Relaxed structures from a DFT study of an O vacancy near the interface of amorphous Al2O3 on bixbyite In2O3(001)

They can include metastable forms and reference structures, such as a clean host or a free molecule. Learned potentials proposed many of the starting structures, and made any amorphous part.

A reaction's end (Al44HIn48O137, charge +1), relaxed in r2SCAN:
230
Lattice="10.1571 0 0 0 10.1571 0 0 0 26.5713" pbc="T T T"
O 6.489 4.039 0.121
O 1.967 4.543 0.261
O 3.879 9.487 0.342
In 2.681 7.779 0.926
In 0.213 9.841 1.043
In 7.878 2.707 1.095
In 0.084 4.981 1.056
In 7.594 7.766 1.121
In 5.292 0.589 1.232
In 2.703 2.805 1.217
In 5.335 5.444 1.234
O 9.315 1.25 2.079
O 1.194 6.446 2.14
O 6.304 9.108 2.124
O 4.195 4.053 2.232
O 4 6.808 2.326
O 1.717 9.175 2.401
O 3.662 1.354 2.535
O 8.739 4.147 2.466
O 6.781 6.351 2.515
O 9.07 8.668 2.455
O 6.504 1.757 2.616
O 1.376 3.644 2.678
In 7.823 0.131 3.294
In 2.651 5.262 3.301
In 0.478 7.776 3.631
In 5.511 7.77 3.647
In 4.916 2.694 3.743
In 9.967 2.685 3.651
In 2.66 0.158 3.962
In 7.776 5.231 4.033
O 1.335 1.699 4.802
O 6.428 3.695 4.826
O 9.096 6.819 4.784
O 4.006 8.727 4.774
O 6.793 9.2 4.84
O 8.727 1.28 4.852
O 3.652 4.171 4.923
O 1.735 6.367 4.89
O 9.188 4.038 5.242
O 6.298 6.453 5.24
O 1.252 9.114 5.206
O 4.094 1.343 5.257
In 0.127 0.499 6.183
In 2.669 2.697 6.173
In 7.763 2.702 6.207
In 5.221 4.916 6.246
In 0.13 5.599 6.184
In 2.671 7.793 6.214
In 7.755 7.788 6.186
In 5.242 9.986 6.172
O 6.331 1.365 7.177
O 1.228 4.036 7.161
O 9.189 9.12 7.172
O 4.114 6.468 7.313
O 1.677 1.305 7.547
O 8.718 6.364 7.548
O 9.092 1.734 7.627
O 6.775 4.119 7.562
O 1.333 6.816 7.639
O 6.422 8.764 7.608
O 3.644 9.248 7.565
O 4.004 3.626 7.668
In 2.642 5.198 8.296
In 7.761 0.172 8.393
In 0.463 2.714 8.741
In 5.56 2.676 8.767
In 9.943 7.779 8.753
In 4.893 7.905 8.779
In 2.587 0.182 9.042
In 7.749 5.241 9.078
O 6.783 1.271 9.944
O 3.995 1.574 9.932
O 9.111 3.677 9.865
O 6.332 6.796 9.873
O 1.365 8.765 9.876
O 8.725 9.206 9.929
O 1.722 4.123 9.974
O 3.464 6.038 10.158
O 1.213 1.369 10.335
O 6.368 4.03 10.305
O 9.163 6.436 10.32
H 2.889 5.354 10.566
In 7.798 2.698 11.282
In 0.119 4.891 11.31
In 7.725 7.791 11.28
In 2.796 7.941 11.316
In 0.107 9.99 11.313
In 5.208 0.541 11.362
In 2.648 2.625 11.37
In 5.337 5.54 11.381
O 4.117 3.998 12.159
O 6.242 9.118 12.206
O 1.277 6.457 12.288
O 9.173 1.365 12.377
O 6.417 1.811 12.639
O 8.744 4.116 12.642
O 6.843 6.373 12.635
O 9.088 8.762 12.641
O 1.341 3.652 12.739
O 4.066 6.861 12.679
O 1.685 9.211 12.661
O 3.621 1.284 12.847
In 7.67 0.126 13.445
In 2.717 5.276 13.387
In 0.415 7.727 13.796
In 4.915 2.723 13.893
In 9.985 2.724 13.933
In 5.51 7.728 13.982
In 7.888 5.302 14.186
In 2.556 0.06 14.319
O 3.807 4.249 14.8
O 8.934 6.986 14.873
O 6.992 8.941 14.877
O 4.157 9.028 15.017
O 1.06 1.419 15.085
O 6.714 3.557 15.093
O 8.68 1.121 15.198
O 5.81 1.215 15.198
O 2.13 6.301 15.227
O 9.345 4.162 15.344
O 6.103 6.122 15.26
O 1.102 8.91 15.437
Al 7.252 1.989 15.797
Al 8.021 8.074 15.961
Al 4.779 0.128 16.104
Al 10.14 0.178 16.105
O 3.346 1.167 16.248
Al 6.044 4.727 16.283
Al 3.063 4.926 16.286
O 1.604 3.874 16.409
Al 1.92 2.098 16.737
Al 0.058 4.772 16.737
Al 1.681 7.305 16.67
O 9.144 9.067 16.934
O 4.631 4.078 17.112
O 0.122 6.506 17.2
O 7.484 4.864 17.397
O 7.074 7.591 17.354
O 0.637 1.081 17.536
O 7.307 2.055 17.556
O 2.867 6.128 17.624
O 5.588 9.888 17.585
O 1.475 8.51 18.017
O 9.777 3.931 18.326
Al 8.014 3.455 18.43
Al 7.605 6.313 18.407
Al 9.879 8.135 18.374
O 2.457 2.781 18.465
Al 4.179 3.199 18.566
Al 5.867 8.288 18.581
Al 6.519 0.807 18.722
O 4.151 7.998 18.975
Al 0.766 0.706 19.279
O 5.017 1.808 19.373
Al 1.106 3.587 19.369
Al 3.383 6.231 19.39
O 6.215 6.588 19.394
Al 2.608 8.72 19.352
O 8.913 6.95 19.452
O 6.832 9.4 19.601
O 9.754 9.534 19.616
O 6.936 3.91 19.72
O 4.295 4.571 19.651
O 2.468 0.272 19.76
O 7.727 1.45 20.029
O 0.313 2.191 20.177
O 1.895 4.869 20.274
O 2.111 7.32 20.287
Al 5.952 5.316 20.598
Al 8.246 9.835 20.663
Al 3.944 1.018 20.772
Al 6.503 2.569 20.917
O 4.301 6.272 21.21
Al 8.578 6.786 21.258
Al 3.696 4.251 21.421
O 3.112 2.484 21.508
Al 9.282 2.273 21.574
Al 1.671 6.172 21.636
O 5.551 1.226 21.729
O 7.317 5.681 21.736
O 5.457 3.948 21.786
O 7.91 8.374 21.799
O 3.75 9.503 21.768
O 9.179 0.542 22.018
O 10.063 6.121 22.002
O 7.773 2.954 22.103
Al 4.002 7.728 22.191
O 0.166 3.397 22.511
O 2.519 4.684 22.714
Al 1.847 2.864 22.821
O 1.502 0.982 22.941
O 2.409 7.362 22.854
Al 6.947 4.242 23.081
Al 2.944 0.004 23.197
Al 6.955 8.299 23.339
Al 0.017 0.083 23.397
Al 9.964 4.962 23.402
Al 5.743 1.193 23.474
O 5.23 7.747 23.488
O 0.119 8.578 23.948
O 6.912 10.027 23.975
O 4.12 0.929 24.119
O 6.176 2.737 24.161
O 8.44 4.674 24.169
O 6.129 5.396 24.168
O 7.958 7.378 24.434
Al 1.763 7.716 24.528
O 1.68 3.155 24.605
O 0.86 5.887 24.562
O 2.5 9.364 24.654
O 9.504 1.062 24.779
Al 4.842 6.378 24.88
Al 2.34 4.881 25.137
O 4.123 4.606 25.324
Al 7.498 5.798 25.257
Al 7.935 0.36 25.367
O 3.145 6.829 25.439
Al 9.458 7.775 25.385
Al 0.479 2.26 25.565
Al 5.281 3.286 25.567
Al 3.237 0.486 25.741
O 6.03 6.752 26.285
O 0.883 8.084 26.324
O 8.618 9.154 26.299
O 4.231 2.025 26.428
O 1.602 1.182 26.527
O 6.955 1.179 26.514
O 8.797 6.347 26.541
O 9.604 3.236 26.552

A reaction's end (Al44HIn48O137, charge +1), relaxed in HSE06:
230
Lattice="10.1571 0 0 0 10.1571 0 0 0 26.5713" pbc="T T T"
O 6.443 3.994 0.178
O 1.952 4.505 0.262
O 3.87 9.496 0.364
In 2.688 7.784 0.944
In 7.873 2.694 1.112
In 0.086 4.963 1.067
In 7.608 7.764 1.141
In 0.218 9.842 1.07
In 5.296 0.578 1.242
In 2.712 2.795 1.236
In 5.356 5.441 1.268
O 9.316 1.244 2.103
O 1.2 6.432 2.142
O 6.31 9.096 2.141
O 4.193 4.054 2.246
O 4.009 6.807 2.347
O 1.719 9.173 2.428
O 8.747 4.136 2.479
O 6.797 6.351 2.532
O 9.077 8.669 2.476
O 3.668 1.345 2.56
O 6.501 1.732 2.629
O 1.382 3.631 2.688
In 7.827 0.128 3.313
In 2.653 5.248 3.308
In 0.488 7.763 3.636
In 9.98 2.677 3.667
In 5.523 7.766 3.674
In 4.917 2.677 3.752
In 2.668 0.16 3.993
In 7.8 5.226 4.048
O 1.348 1.702 4.832
O 6.447 3.674 4.82
O 9.12 6.809 4.798
O 4.02 8.731 4.816
O 8.744 1.276 4.865
O 3.662 4.13 4.914
O 1.735 6.36 4.883
O 6.799 9.195 4.856
O 6.33 6.437 5.244
O 1.267 9.113 5.223
O 4.101 1.331 5.297
O 9.208 4.036 5.257
In 0.144 0.503 6.201
In 2.684 2.714 6.212
In 7.784 2.698 6.217
In 5.233 4.872 6.214
In 0.162 5.588 6.208
In 2.662 7.78 6.215
In 7.781 7.785 6.186
In 5.25 9.976 6.207
O 6.353 1.357 7.191
O 1.273 4.06 7.207
O 4.086 6.403 7.154
O 9.192 9.128 7.178
O 1.705 1.294 7.563
O 9.118 1.735 7.638
O 6.798 4.12 7.553
O 8.745 6.368 7.551
O 6.431 8.75 7.609
O 4.023 3.655 7.698
O 1.347 6.827 7.653
O 3.688 9.17 7.683
In 7.771 0.177 8.406
In 2.679 5.246 8.431
In 4.929 7.678 8.627
In 0.488 2.729 8.747
In 5.577 2.695 8.768
In 9.959 7.792 8.753
In 2.617 0.2 9.075
In 7.782 5.244 9.077
O 6.421 6.831 9.826
O 6.785 1.291 9.946
O 4.009 1.621 9.928
O 9.118 3.68 9.866
O 3.654 6.487 9.928
O 1.382 8.786 9.885
O 8.754 9.221 9.926
O 1.726 4.146 9.982
O 1.238 1.387 10.342
O 6.361 4.074 10.288
O 9.2 6.448 10.32
H 4.019 9.195 10.548
In 2.671 2.688 11.348
In 7.781 2.732 11.282
In 0.132 4.888 11.303
In 5.252 5.616 11.281
In 2.645 7.812 11.329
In 7.739 7.802 11.274
In 0.114 10.024 11.314
In 5.202 0.583 11.375
O 4.122 4.05 12.141
O 6.265 9.155 12.177
O 1.23 6.446 12.342
O 9.162 1.386 12.37
O 6.417 1.838 12.641
O 8.742 4.138 12.626
O 6.791 6.389 12.589
O 9.088 8.787 12.626
O 1.675 9.21 12.648
O 1.341 3.661 12.734
O 4.021 6.881 12.662
O 3.621 1.321 12.835
In 7.668 0.139 13.433
In 2.721 5.271 13.387
In 0.378 7.759 13.806
In 4.914 2.739 13.885
In 9.983 2.738 13.921
In 5.504 7.736 13.939
In 7.859 5.313 14.149
In 2.553 0.068 14.295
O 3.796 4.235 14.797
O 8.902 6.988 14.845
O 6.981 8.943 14.85
O 4.167 9.054 14.966
O 1.046 1.417 15.064
O 6.705 3.569 15.089
O 8.666 1.125 15.19
O 5.801 1.235 15.197
O 6.097 6.128 15.232
O 2.149 6.287 15.242
O 9.329 4.168 15.318
O 1.095 8.918 15.418
Al 7.245 2.001 15.793
Al 7.997 8.072 15.944
Al 4.775 0.132 16.085
Al 10.135 0.176 16.088
O 3.331 1.157 16.221
Al 6.034 4.741 16.269
Al 3.049 4.915 16.284
O 1.587 3.862 16.398
Al 1.913 2.089 16.721
Al 0.039 4.76 16.717
Al 1.67 7.266 16.685
O 9.135 9.06 16.909
O 4.624 4.091 17.109
O 0.098 6.492 17.175
O 7.058 7.596 17.347
O 7.465 4.874 17.395
O 0.64 1.069 17.522
O 7.296 2.06 17.555
O 2.841 6.103 17.638
O 5.571 9.894 17.578
O 1.46 8.485 18.015
O 9.761 3.927 18.309
O 2.452 2.779 18.45
Al 7.997 3.466 18.421
Al 7.596 6.322 18.402
Al 9.859 8.147 18.358
Al 4.171 3.204 18.562
Al 5.853 8.292 18.578
Al 6.503 0.814 18.72
O 4.138 7.986 18.963
Al 0.762 0.708 19.268
Al 1.099 3.59 19.348
Al 2.599 8.71 19.346
O 5.004 1.81 19.372
Al 3.355 6.215 19.4
O 6.215 6.596 19.398
O 8.906 6.959 19.442
O 6.82 9.408 19.59
O 9.74 9.544 19.596
O 6.932 3.91 19.723
O 4.292 4.567 19.654
O 2.459 0.261 19.756
O 7.713 1.448 20.037
O 0.304 2.196 20.159
O 1.887 4.882 20.243
O 2.115 7.326 20.303
Al 5.948 5.32 20.598
Al 8.24 9.839 20.653
Al 3.934 1.019 20.776
Al 6.495 2.574 20.922
O 4.291 6.267 21.21
Al 8.574 6.789 21.253
Al 3.697 4.247 21.417
O 3.103 2.484 21.506
Al 9.271 2.271 21.561
Al 1.674 6.168 21.64
O 5.536 1.236 21.735
O 7.316 5.684 21.733
O 5.455 3.954 21.79
O 7.904 8.378 21.793
O 3.744 9.506 21.778
O 9.186 0.54 22.01
O 10.063 6.124 21.996
O 7.766 2.951 22.108
Al 3.996 7.725 22.194
O 0.154 3.396 22.495
O 2.497 4.679 22.684
Al 1.831 2.866 22.81
O 2.413 7.354 22.866
O 1.504 0.983 22.951
Al 6.951 4.248 23.086
Al 2.948 0.009 23.208
Al 6.949 8.313 23.337
Al 0.016 0.09 23.401
Al 9.977 4.964 23.396
Al 5.738 1.205 23.48
O 5.232 7.741 23.484
O 0.13 8.589 23.965
O 6.908 10.038 23.979
O 4.12 0.934 24.131
O 6.172 2.743 24.175
O 8.449 4.7 24.163
O 6.141 5.399 24.183
O 7.962 7.416 24.441
Al 1.774 7.714 24.541
O 1.654 3.163 24.593
O 0.875 5.885 24.561
O 2.512 9.363 24.662
O 9.5 1.064 24.783
Al 4.842 6.365 24.896
Al 2.33 4.869 25.149
Al 7.514 5.84 25.239
O 4.111 4.6 25.297
Al 7.935 0.36 25.375
Al 9.467 7.802 25.402
O 3.152 6.831 25.47
Al 0.474 2.264 25.575
Al 5.268 3.284 25.58
Al 3.235 0.487 25.754
O 6.037 6.731 26.3
O 0.891 8.096 26.343
O 8.625 9.165 26.323
O 4.221 2.018 26.443
O 1.595 1.186 26.538
O 6.957 1.165 26.532
O 8.803 6.362 26.542
O 9.59 3.229 26.566

A reaction's end (Al44HIn48O137, charge +1), relaxed in HSE06:
230
Lattice="10.1571 0 0 0 10.1571 0 0 0 26.5713" pbc="T T T"
O 6.457 4.006 0.164
O 1.958 4.509 0.258
O 3.878 9.498 0.357
In 2.691 7.789 0.943
In 7.879 2.7 1.108
In 0.093 4.966 1.069
In 7.619 7.769 1.139
In 0.223 9.847 1.067
In 5.301 0.583 1.239
In 2.719 2.8 1.233
In 5.364 5.446 1.262
O 9.321 1.25 2.093
O 1.205 6.439 2.136
O 6.32 9.103 2.128
O 4.201 4.057 2.234
O 4.016 6.809 2.332
O 1.725 9.179 2.416
O 3.673 1.351 2.55
O 8.752 4.141 2.473
O 6.805 6.355 2.522
O 9.085 8.674 2.47
O 6.507 1.739 2.622
O 1.385 3.639 2.679
In 7.833 0.134 3.308
In 2.66 5.255 3.301
In 0.495 7.77 3.634
In 4.923 2.685 3.748
In 9.988 2.682 3.663
In 5.529 7.775 3.659
In 2.673 0.167 3.985
In 7.806 5.232 4.043
O 1.356 1.71 4.828
O 6.452 3.685 4.814
O 9.126 6.813 4.793
O 4.023 8.739 4.782
O 6.803 9.201 4.844
O 8.755 1.279 4.856
O 3.665 4.142 4.899
O 1.744 6.367 4.875
O 9.216 4.04 5.25
O 6.336 6.446 5.227
O 1.269 9.12 5.21
O 4.106 1.342 5.282
In 0.156 0.508 6.201
In 2.691 2.719 6.207
In 7.79 2.698 6.203
In 5.231 4.898 6.203
In 0.174 5.591 6.2
In 2.679 7.789 6.203
In 7.78 7.788 6.177
In 5.249 9.978 6.194
O 6.356 1.363 7.174
O 1.281 4.065 7.205
O 4.109 6.432 7.172
O 9.193 9.135 7.167
O 6.808 4.128 7.54
O 8.754 6.372 7.545
O 1.711 1.297 7.567
O 9.117 1.736 7.633
O 1.361 6.83 7.64
O 6.437 8.751 7.598
O 3.684 9.191 7.627
O 4.033 3.683 7.663
In 7.761 0.174 8.393
In 2.695 5.259 8.427
In 0.494 2.73 8.736
In 5.585 2.719 8.731
In 4.919 7.733 8.665
In 9.969 7.803 8.72
In 2.643 0.2 9.079
In 7.796 5.229 9.057
O 6.443 6.811 9.833
O 6.776 1.299 9.931
O 3.977 1.744 9.88
O 9.123 3.675 9.869
O 1.342 8.805 9.872
O 8.731 9.209 9.927
O 1.724 4.166 9.98
O 3.67 6.466 9.956
O 1.225 1.409 10.346
O 6.378 4.058 10.296
O 9.239 6.432 10.303
In 5.114 0.622 11.271
In 2.655 2.72 11.337
In 7.781 2.713 11.271
In 0.152 4.892 11.297
In 5.266 5.594 11.27
In 7.814 7.715 11.253
In 2.669 7.89 11.304
In 0.092 10.044 11.283
H 5.379 8.403 11.742
O 6.097 9.009 11.98
O 4.143 4.049 12.165
O 1.249 6.479 12.341
O 9.168 1.401 12.392
O 6.41 1.705 12.621
O 8.741 4.133 12.624
O 6.785 6.392 12.62
O 9.011 8.823 12.625
O 1.351 3.696 12.746
O 4.057 6.925 12.674
O 1.615 9.239 12.658
O 3.592 1.345 12.848
In 2.735 5.297 13.382
In 7.699 0.177 13.483
In 0.365 7.788 13.785
In 4.906 2.721 13.88
In 10.004 2.763 13.917
In 7.869 5.306 14.149
In 5.426 7.634 14.115
In 2.535 0.082 14.289
O 3.818 4.256 14.799
O 8.907 6.995 14.837
O 6.964 8.906 14.784
O 4.135 9.048 15.02
O 1.031 1.431 15.077
O 6.706 3.543 15.08
O 8.655 1.105 15.22
O 5.8 1.215 15.204
O 2.19 6.302 15.249
O 9.324 4.168 15.325
O 6.115 6.087 15.293
O 1.083 8.93 15.414
Al 7.237 1.987 15.813
Al 7.998 8.08 15.929
Al 4.748 0.149 16.109
Al 10.139 0.175 16.098
O 3.32 1.179 16.224
Al 6.039 4.683 16.294
Al 3.056 4.914 16.286
O 1.586 3.871 16.393
Al 1.899 2.1 16.729
Al 0.036 4.758 16.725
Al 1.678 7.26 16.69
O 9.127 9.06 16.906
O 4.619 4.058 17.119
O 0.102 6.49 17.169
O 7.053 7.602 17.329
O 7.472 4.857 17.403
O 0.633 1.07 17.531
O 7.286 2.061 17.566
O 2.847 6.095 17.646
O 5.57 9.895 17.58
O 1.458 8.483 18.013
O 9.762 3.924 18.315
Al 8.001 3.455 18.441
Al 7.593 6.324 18.386
Al 9.857 8.149 18.357
O 2.437 2.78 18.455
Al 4.157 3.193 18.578
Al 5.85 8.29 18.579
Al 6.495 0.811 18.732
O 4.136 7.99 18.961
Al 0.76 0.712 19.277
Al 2.596 8.711 19.348
O 4.991 1.798 19.374
Al 1.095 3.594 19.361
Al 3.352 6.213 19.408
O 6.21 6.59 19.379
O 8.901 6.961 19.431
O 6.82 9.402 19.59
O 9.738 9.544 19.594
O 6.926 3.906 19.727
O 4.289 4.562 19.66
O 2.454 0.262 19.759
O 7.707 1.448 20.035
O 0.299 2.198 20.167
O 1.884 4.889 20.244
O 2.113 7.328 20.303
Al 5.949 5.321 20.595
Al 8.239 9.84 20.656
Al 3.935 1.016 20.783
Al 6.499 2.575 20.931
O 4.296 6.273 21.204
Al 8.576 6.792 21.248
Al 3.705 4.247 21.424
O 3.106 2.486 21.505
Al 9.281 2.274 21.579
Al 1.675 6.171 21.644
O 5.54 1.238 21.737
O 7.318 5.687 21.722
O 5.46 3.957 21.793
O 7.907 8.38 21.79
O 3.745 9.509 21.775
O 9.188 0.541 22.01
O 10.063 6.127 21.993
O 7.773 2.955 22.11
Al 4 7.728 22.194
O 0.163 3.403 22.5
O 2.504 4.683 22.682
Al 1.839 2.869 22.815
O 1.506 0.985 22.944
O 2.416 7.359 22.864
Al 6.953 4.251 23.088
Al 2.949 0.01 23.208
Al 6.954 8.315 23.337
Al 0.021 0.09 23.402
Al 9.977 4.97 23.398
Al 5.741 1.206 23.483
O 5.236 7.748 23.48
O 0.133 8.589 23.959
O 6.914 10.041 23.977
O 4.121 0.936 24.127
O 6.175 2.748 24.17
O 8.449 4.703 24.161
O 6.143 5.407 24.174
O 7.967 7.416 24.436
Al 1.777 7.717 24.543
O 1.665 3.164 24.593
O 0.88 5.886 24.555
O 2.513 9.366 24.661
O 9.506 1.07 24.778
Al 4.846 6.367 24.895
Al 2.337 4.876 25.149
Al 7.513 5.842 25.242
O 4.119 4.603 25.293
Al 7.941 0.365 25.373
Al 9.47 7.803 25.399
O 3.155 6.83 25.462
Al 0.482 2.268 25.575
Al 5.275 3.286 25.579
Al 3.238 0.491 25.753
O 6.042 6.735 26.292
O 0.897 8.095 26.333
O 8.632 9.17 26.317
O 4.227 2.021 26.436
O 1.601 1.188 26.533
O 6.96 1.175 26.522
O 8.808 6.365 26.537
O 9.595 3.235 26.558
